Relaxed structures from a DFT study of B on In's site at the P core of the Lomer edge dislocation in InP (F-43m)

They can include metastable forms and reference structures, such as a clean host or a free molecule. Learned potentials proposed many of the starting structures, and made any amorphous part.

The defect in the dipole's cell (BIn279P280, charge +2), relaxed in r2SCAN:
560
Lattice="20.6708 -20.9767 -2.0937 20.6722 20.9767 2.0832 0 0 16.707" pbc="T T T"
In 13.045 -12.568 -0.086
In 20.696 -18.758 -0.009
P 22.853 -17.252 -0.006
P 18.717 -17.212 -0.004
In 21.246 -12.775 -0.01
In 25.39 -12.795 -0.008
In 17.187 -12.663 -0.014
P 23.334 -11.262 -0.008
P 27.547 -11.336 -0.008
P 15.151 -11.193 -0.048
P 19.258 -11.211 -0.01
P 11.022 -11.099 -0.007
In 8.948 -6.926 -0.002
In 13.096 -6.926 -0.003
In 17.181 -6.852 -0.004
In 21.203 -6.746 -0.006
In 25.361 -6.726 -0.008
In 29.583 -6.636 -0.008
In 33.804 -6.636 -0.009
P 11.022 -5.547 -0.002
P 6.935 -5.437 -0.002
P 15.109 -5.438 -0.003
P 19.116 -5.244 -0.005
P 23.233 -5.224 -0.007
P 27.416 -5.16 -0.008
P 35.971 -5.16 -0.01
P 31.694 -5.046 -0.009
In 9.653 -1.215 -0.002
In 12.391 -1.215 -0.002
In 1.564 -0.768 0
In 5.716 -0.837 -0.001
In 16.328 -0.837 -0.004
In 20.48 -0.768 -0.005
In 24.689 -0.732 -0.006
In 28.962 -0.651 -0.008
In 34.426 -0.651 -0.009
In 38.699 -0.732 -0.01
P 31.694 4.665 1.697
In 15.182 -9.773 2.043
In 29.958 2.867 1.99
In 33.43 2.867 1.99
In 29.672 8.408 1.998
P 27.565 9.783 2.038
P 20.233 -20.206 2.082
In 23.123 -15.774 2.081
In 19.004 -15.746 2.083
P 25.282 -14.305 2.083
P 21.108 -14.245 2.083
P 17.122 -14.083 2.082
In 19.286 -9.764 2.078
In 23.361 -9.757 2.08
In 27.548 -9.783 2.08
In 11.022 -9.712 2.083
P 8.922 -8.347 2.073
P 13.122 -8.347 2.072
P 17.229 -8.302 2.065
P 21.302 -8.226 2.08
P 25.447 -8.247 2.081
P 29.62 -8.191 2.081
In 11.022 -4.135 2.078
In 7.052 -4.015 2.079
In 14.993 -4.016 2.078
In 18.904 -3.778 2.081
In 23.02 -3.738 2.081
In 27.267 -3.649 2.085
In 36.121 -3.65 2.083
In 31.694 -3.495 2.08
P 9.073 -2.587 2.078
P 12.972 -2.588 2.078
P 5.249 -2.281 2.082
P 16.795 -2.281 2.079
P 20.877 -2.226 2.083
P 25.045 -2.202 2.082
P 38.342 -2.202 2.079
P 29.367 -2.099 2.087
P 34.021 -2.099 2.086
In 8.504 2.036 2.072
In 13.541 2.036 2.071
In 4.205 2.195 2.083
In 17.84 2.195 2.079
In 22.019 2.218 2.08
In 26.116 2.252 2.079
In 37.272 2.253 2.075
P 11.022 3.226 2.083
P 6.456 3.624 2.086
P 15.588 3.624 2.084
P 19.863 3.725 2.084
P 23.999 3.764 2.084
P 27.808 4.086 2.078
P 35.58 4.087 2.076
In 8.942 8.033 2.083
In 13.103 8.033 2.082
In 17.326 8.182 2.083
In 21.471 8.201 2.078
In 25.529 8.314 2.072
P 11.023 9.623 2.084
P 15.169 9.641 2.083
P 19.382 9.714 2.082
P 23.458 9.766 2.077
In 25.535 14.125 2.082
In 21.513 14.231 2.082
In 17.356 14.251 2.083
P 23.6 15.732 2.082
P 19.483 15.753 2.083
In 31.694 5.796 3.991
P 11.022 -5.582 4.144
In 9.655 -1.17 4.107
In 12.388 -1.17 4.107
In 28.989 -0.581 4.146
In 34.399 -0.581 4.145
P 30.577 1.482 4.099
P 32.811 1.482 4.099
P 29.6 7.115 4.149
P 33.789 7.116 4.148
In 27.534 11.204 4.128
In 20.708 -18.761 4.169
P 22.865 -17.25 4.17
P 18.736 -17.208 4.172
In 21.264 -12.769 4.171
In 25.4 -12.792 4.17
In 17.213 -12.655 4.17
In 13.116 -12.484 4.163
P 23.348 -11.256 4.171
P 27.554 -11.333 4.17
P 19.28 -11.201 4.172
P 11.022 -11.111 4.17
P 15.217 -11.13 4.162
In 8.94 -6.958 4.163
In 13.104 -6.958 4.162
In 17.18 -6.876 4.156
In 21.203 -6.748 4.168
In 25.361 -6.726 4.171
In 29.585 -6.634 4.17
In 33.802 -6.634 4.169
P 6.937 -5.453 4.157
P 15.107 -5.454 4.156
P 19.107 -5.254 4.163
P 23.232 -5.225 4.169
P 27.416 -5.16 4.173
P 35.971 -5.161 4.171
P 31.694 -5.041 4.172
In 1.563 -0.769 4.174
In 5.704 -0.842 4.162
In 16.34 -0.842 4.159
In 20.482 -0.769 4.169
In 24.689 -0.729 4.168
In 38.699 -0.729 4.165
P 7.92 0.63 4.164
P 14.124 0.63 4.163
P 3.749 0.746 4.173
P 18.295 0.745 4.169
P 22.482 0.77 4.17
P 26.696 0.841 4.17
P 36.692 0.841 4.166
In 11.023 4.841 4.157
In 6.659 5.12 4.174
In 15.387 5.119 4.172
In 19.593 5.203 4.17
In 23.712 5.231 4.171
In 27.693 5.508 4.17
In 35.695 5.508 4.169
P 8.919 6.463 4.173
P 13.126 6.463 4.172
P 17.434 6.671 4.174
P 21.608 6.731 4.171
P 25.594 6.893 4.168
In 11.023 11.189 4.172
In 15.169 11.194 4.172
In 19.355 11.219 4.17
In 23.43 11.213 4.165
P 17.27 12.729 4.172
P 25.488 12.675 4.151
P 13.096 12.786 4.173
P 21.414 12.751 4.168
In 19.697 17.239 4.171
In 23.813 17.199 4.169
P 21.839 18.751 4.17
In 7.024 -4.055 6.245
In 15.021 -4.055 6.244
In 36.111 -3.63 6.25
P 9.114 -2.65 6.159
P 12.93 -2.65 6.159
P 29.375 -2.063 6.241
P 34.013 -2.063 6.24
In 8.531 2.037 6.224
In 13.513 2.037 6.222
In 17.827 2.199 6.246
In 29.926 2.796 6.241
In 33.462 2.796 6.24
P 31.694 4.518 6.176
In 29.6 8.492 6.247
P 27.499 9.847 6.248
In 25.536 14.101 6.242
P 20.233 -20.205 6.258
In 23.129 -15.775 6.259
In 19.011 -15.743 6.26
P 25.287 -14.305 6.258
P 21.116 -14.245 6.259
P 17.127 -14.081 6.261
In 19.297 -9.759 6.262
In 23.369 -9.753 6.261
In 27.552 -9.78 6.259
In 31.694 -9.785 6.258
In 11.022 -9.721 6.261
In 15.217 -9.737 6.258
P 8.919 -8.353 6.255
P 13.125 -8.353 6.254
P 17.255 -8.273 6.262
P 21.311 -8.22 6.26
P 25.453 -8.242 6.262
P 29.622 -8.186 6.26
In 11.022 -4.258 6.264
In 18.9 -3.796 6.256
In 23.02 -3.74 6.257
In 27.277 -3.63 6.251
In 31.694 -3.475 6.253
P 5.258 -2.284 6.256
P 16.787 -2.284 6.253
P 20.868 -2.234 6.256
P 25.043 -2.199 6.257
P 38.345 -2.199 6.254
In 4.218 2.199 6.25
In 22.007 2.216 6.257
In 26.101 2.257 6.259
In 37.288 2.258 6.256
P 11.022 3.238 6.253
P 6.476 3.617 6.267
P 15.568 3.617 6.265
P 19.851 3.726 6.259
P 23.98 3.768 6.26
P 27.803 4.079 6.258
P 35.585 4.08 6.257
In 8.947 8.034 6.261
In 13.099 8.034 6.26
In 17.316 8.184 6.261
In 21.452 8.208 6.259
In 25.504 8.322 6.256
P 11.023 9.627 6.263
P 15.162 9.643 6.262
P 19.368 9.72 6.262
P 23.436 9.776 6.258
In 21.514 14.229 6.257
In 17.356 14.25 6.262
P 23.609 15.722 6.251
P 19.485 15.752 6.258
In 20.708 -18.762 8.349
P 22.865 -17.251 8.348
P 18.736 -17.208 8.347
In 21.264 -12.771 8.349
In 25.4 -12.793 8.347
P 23.348 -11.258 8.347
P 27.554 -11.334 8.346
P 19.28 -11.203 8.35
In 25.368 -6.715 8.348
In 29.587 -6.625 8.346
In 33.801 -6.625 8.346
P 23.232 -5.222 8.349
P 27.423 -5.141 8.347
P 35.965 -5.142 8.345
P 31.694 -5.027 8.346
In 9.087 -1.531 8.348
In 12.957 -1.531 8.347
In 16.41 -0.841 8.348
In 20.494 -0.778 8.346
In 24.69 -0.729 8.347
In 38.698 -0.729 8.343
In 28.98 -0.613 8.346
In 34.409 -0.613 8.344
P 7.947 0.655 8.35
P 14.098 0.655 8.348
P 18.318 0.771 8.348
P 22.483 0.772 8.346
P 26.697 0.838 8.347
P 36.691 0.839 8.343
P 30.578 1.425 8.345
P 32.81 1.425 8.345
In 15.382 5.122 8.349
In 19.587 5.201 8.348
In 23.705 5.234 8.347
In 27.686 5.508 8.346
In 35.702 5.508 8.344
In 31.694 5.797 8.345
P 17.429 6.671 8.349
P 21.6 6.732 8.348
P 25.589 6.895 8.346
P 29.595 7.117 8.345
P 33.793 7.117 8.344
In 23.419 11.218 8.348
In 27.5 11.24 8.343
P 25.461 12.704 8.348
P 21.405 12.757 8.348
In 19.697 17.237 8.347
In 23.816 17.181 8.344
P 21.848 18.743 8.344
In 17.211 -12.655 8.351
In 13.117 -12.485 8.359
P 11.022 -11.113 8.352
P 15.216 -11.128 8.357
In 8.921 -6.978 8.353
In 13.123 -6.978 8.352
In 17.178 -6.869 8.364
In 21.204 -6.747 8.35
P 11.022 -5.62 8.352
P 6.943 -5.44 8.353
P 15.101 -5.44 8.351
P 19.107 -5.251 8.354
In 1.551 -0.778 8.351
In 5.635 -0.841 8.351
P 3.726 0.771 8.351
In 11.022 4.839 8.35
In 6.663 5.123 8.351
P 8.923 6.463 8.351
P 13.122 6.463 8.35
In 15.165 11.197 8.351
In 19.348 11.223 8.351
P 17.264 12.734 8.353
P 13.094 12.79 8.353
P 20.231 -20.204 10.438
In 23.123 -15.775 10.437
In 19.003 -15.746 10.436
P 25.282 -14.306 10.433
P 21.108 -14.246 10.437
P 17.121 -14.082 10.439
In 19.286 -9.763 10.441
In 23.362 -9.756 10.436
In 27.549 -9.781 10.435
In 31.694 -9.786 10.434
In 11.022 -9.716 10.439
P 21.302 -8.224 10.439
P 25.448 -8.245 10.433
P 29.621 -8.188 10.432
In 11.022 -4.249 10.433
In 18.906 -3.782 10.44
In 23.022 -3.738 10.437
In 27.278 -3.629 10.441
In 36.11 -3.629 10.439
In 31.694 -3.475 10.438
P 5.257 -2.28 10.447
P 16.787 -2.279 10.444
P 20.875 -2.225 10.44
P 25.044 -2.197 10.437
P 38.343 -2.197 10.433
P 34.013 -2.062 10.449
In 17.827 2.199 10.45
In 22.008 2.215 10.437
In 26.101 2.257 10.434
In 37.287 2.258 10.431
In 29.926 2.796 10.45
In 33.462 2.796 10.45
P 11.022 3.237 10.447
P 6.476 3.616 10.436
P 15.568 3.616 10.434
P 19.851 3.726 10.437
P 23.98 3.768 10.434
P 27.803 4.08 10.434
P 35.585 4.08 10.432
In 8.946 8.033 10.442
In 13.099 8.033 10.441
In 17.316 8.183 10.438
In 21.453 8.206 10.437
In 25.505 8.322 10.436
In 29.599 8.491 10.444
P 11.023 9.626 10.44
P 15.162 9.643 10.438
P 19.369 9.718 10.437
P 23.436 9.774 10.436
P 27.5 9.848 10.442
In 25.538 14.107 10.449
In 21.513 14.23 10.439
In 17.349 14.261 10.439
P 23.609 15.725 10.441
P 19.484 15.755 10.438
In 15.185 -9.777 10.479
P 8.921 -8.351 10.452
P 13.123 -8.35 10.451
P 17.227 -8.3 10.453
In 7.025 -4.048 10.456
In 15.019 -4.048 10.455
P 9.114 -2.642 10.539
P 12.93 -2.642 10.539
P 29.375 -2.062 10.451
In 8.531 2.036 10.477
In 13.513 2.036 10.476
In 4.218 2.199 10.454
P 31.694 4.519 10.515
In 20.696 -18.757 12.529
P 22.852 -17.252 12.524
P 18.716 -17.211 12.524
In 21.246 -12.774 12.528
In 25.39 -12.795 12.524
In 17.186 -12.663 12.536
P 23.334 -11.262 12.524
P 27.547 -11.336 12.523
P 19.257 -11.21 12.529
P 11.022 -11.095 12.534
In 8.944 -6.945 12.536
In 13.101 -6.945 12.535
In 17.187 -6.859 12.527
In 21.204 -6.746 12.526
In 25.361 -6.726 12.522
In 29.585 -6.634 12.521
In 33.802 -6.634 12.52
P 6.936 -5.446 12.543
P 15.107 -5.446 12.541
P 19.115 -5.244 12.528
P 23.233 -5.224 12.525
P 27.416 -5.16 12.519
P 35.971 -5.161 12.517
P 31.694 -5.041 12.519
In 1.561 -0.766 12.534
In 5.705 -0.841 12.543
In 16.339 -0.841 12.54
In 20.483 -0.766 12.529
In 24.69 -0.728 12.526
In 38.698 -0.728 12.522
In 28.989 -0.581 12.545
In 34.399 -0.581 12.544
P 7.92 0.632 12.539
P 14.124 0.632 12.537
P 3.748 0.747 12.532
P 18.296 0.746 12.528
P 22.484 0.772 12.526
P 26.697 0.841 12.524
P 36.691 0.842 12.521
In 11.023 4.84 12.543
In 6.658 5.118 12.529
In 15.387 5.118 12.527
In 19.593 5.202 12.527
In 23.713 5.231 12.524
In 27.694 5.508 12.522
In 35.695 5.508 12.521
P 8.919 6.462 12.529
P 13.126 6.462 12.528
P 17.434 6.67 12.524
P 21.608 6.73 12.525
P 25.595 6.894 12.525
P 29.6 7.116 12.543
P 33.788 7.116 12.542
In 15.168 11.196 12.527
In 19.355 11.221 12.526
In 23.431 11.214 12.528
P 17.269 12.732 12.524
P 25.489 12.677 12.538
P 13.096 12.789 12.525
P 21.414 12.752 12.527
In 19.695 17.239 12.527
In 23.81 17.194 12.527
P 21.842 18.752 12.528
In 13.044 -12.567 12.61
P 15.151 -11.192 12.573
P 11.022 -5.568 12.554
In 9.656 -1.167 12.595
In 12.388 -1.168 12.595
P 30.577 1.482 12.591
P 32.811 1.482 12.591
In 27.531 11.199 12.565
In 31.694 5.797 12.7
P 20.231 -20.209 14.613
In 23.087 -15.772 14.612
In 18.924 -15.741 14.614
P 21.054 -14.254 14.612
P 25.257 -14.306 14.612
P 17.004 -14.098 14.615
In 19.29 -9.761 14.614
In 23.363 -9.758 14.612
In 27.547 -9.783 14.611
In 11.022 -9.696 14.619
In 15.206 -9.731 14.617
P 8.919 -8.334 14.624
P 13.125 -8.334 14.623
P 17.25 -8.277 14.616
P 21.306 -8.224 14.613
P 25.448 -8.247 14.611
P 29.62 -8.191 14.61
In 11.022 -4.132 14.627
In 7.052 -4.014 14.624
In 14.993 -4.014 14.623
In 18.903 -3.777 14.616
In 23.02 -3.738 14.613
In 27.267 -3.649 14.607
In 36.121 -3.65 14.605
In 31.694 -3.495 14.61
P 9.072 -2.585 14.624
P 12.972 -2.585 14.624
P 5.249 -2.279 14.622
P 16.795 -2.279 14.619
P 20.877 -2.226 14.614
P 25.046 -2.202 14.612
P 38.342 -2.202 14.608
P 29.367 -2.099 14.604
P 34.021 -2.099 14.603
In 8.504 2.036 14.632
In 13.541 2.036 14.63
In 4.205 2.195 14.623
In 17.84 2.195 14.619
In 22.02 2.219 14.617
In 26.117 2.252 14.615
In 37.272 2.253 14.612
P 11.022 3.226 14.619
P 6.456 3.624 14.618
P 15.588 3.624 14.616
P 19.863 3.724 14.613
P 24 3.765 14.611
P 27.808 4.086 14.614
P 35.58 4.086 14.613
In 8.942 8.033 14.619
In 13.103 8.033 14.618
In 17.326 8.182 14.614
In 21.471 8.202 14.617
In 25.53 8.314 14.622
P 11.023 9.623 14.615
P 15.169 9.641 14.614
P 19.382 9.714 14.614
P 23.459 9.767 14.616
In 25.529 14.118 14.613
In 21.513 14.231 14.614
In 17.356 14.251 14.613
P 23.601 15.733 14.615
P 19.483 15.753 14.614
In 29.958 2.867 14.701
In 33.43 2.867 14.701
In 29.672 8.41 14.694
P 27.565 9.785 14.658
P 31.694 4.665 14.993
P 7.936 0.621 16.706
P 14.108 0.621 16.704
P 3.75 0.743 16.707
P 18.294 0.743 16.702
P 22.484 0.768 16.701
P 26.704 0.829 16.701
P 36.684 0.829 16.697
P 30.58 1.359 16.699
P 32.808 1.359 16.699
In 11.023 4.833 16.704
In 6.642 5.125 16.705
In 15.403 5.125 16.703
In 19.629 5.204 16.702
In 23.793 5.235 16.701
In 27.852 5.524 16.699
In 35.536 5.524 16.698
B 31.694 5.763 16.699
P 8.914 6.459 16.704
P 13.131 6.459 16.703
P 17.459 6.671 16.702
P 21.662 6.722 16.701
P 25.712 6.879 16.7
P 30.006 6.868 16.699
P 33.382 6.868 16.698
In 11.023 11.189 16.704
In 15.169 11.194 16.702
In 19.354 11.219 16.702
In 23.426 11.215 16.701
In 27.51 11.246 16.702
P 17.269 12.73 16.702
P 25.466 12.7 16.702
P 13.096 12.785 16.702
P 21.41 12.752 16.701
In 19.697 17.239 16.702
In 23.814 17.199 16.704
P 21.839 18.751 16.702
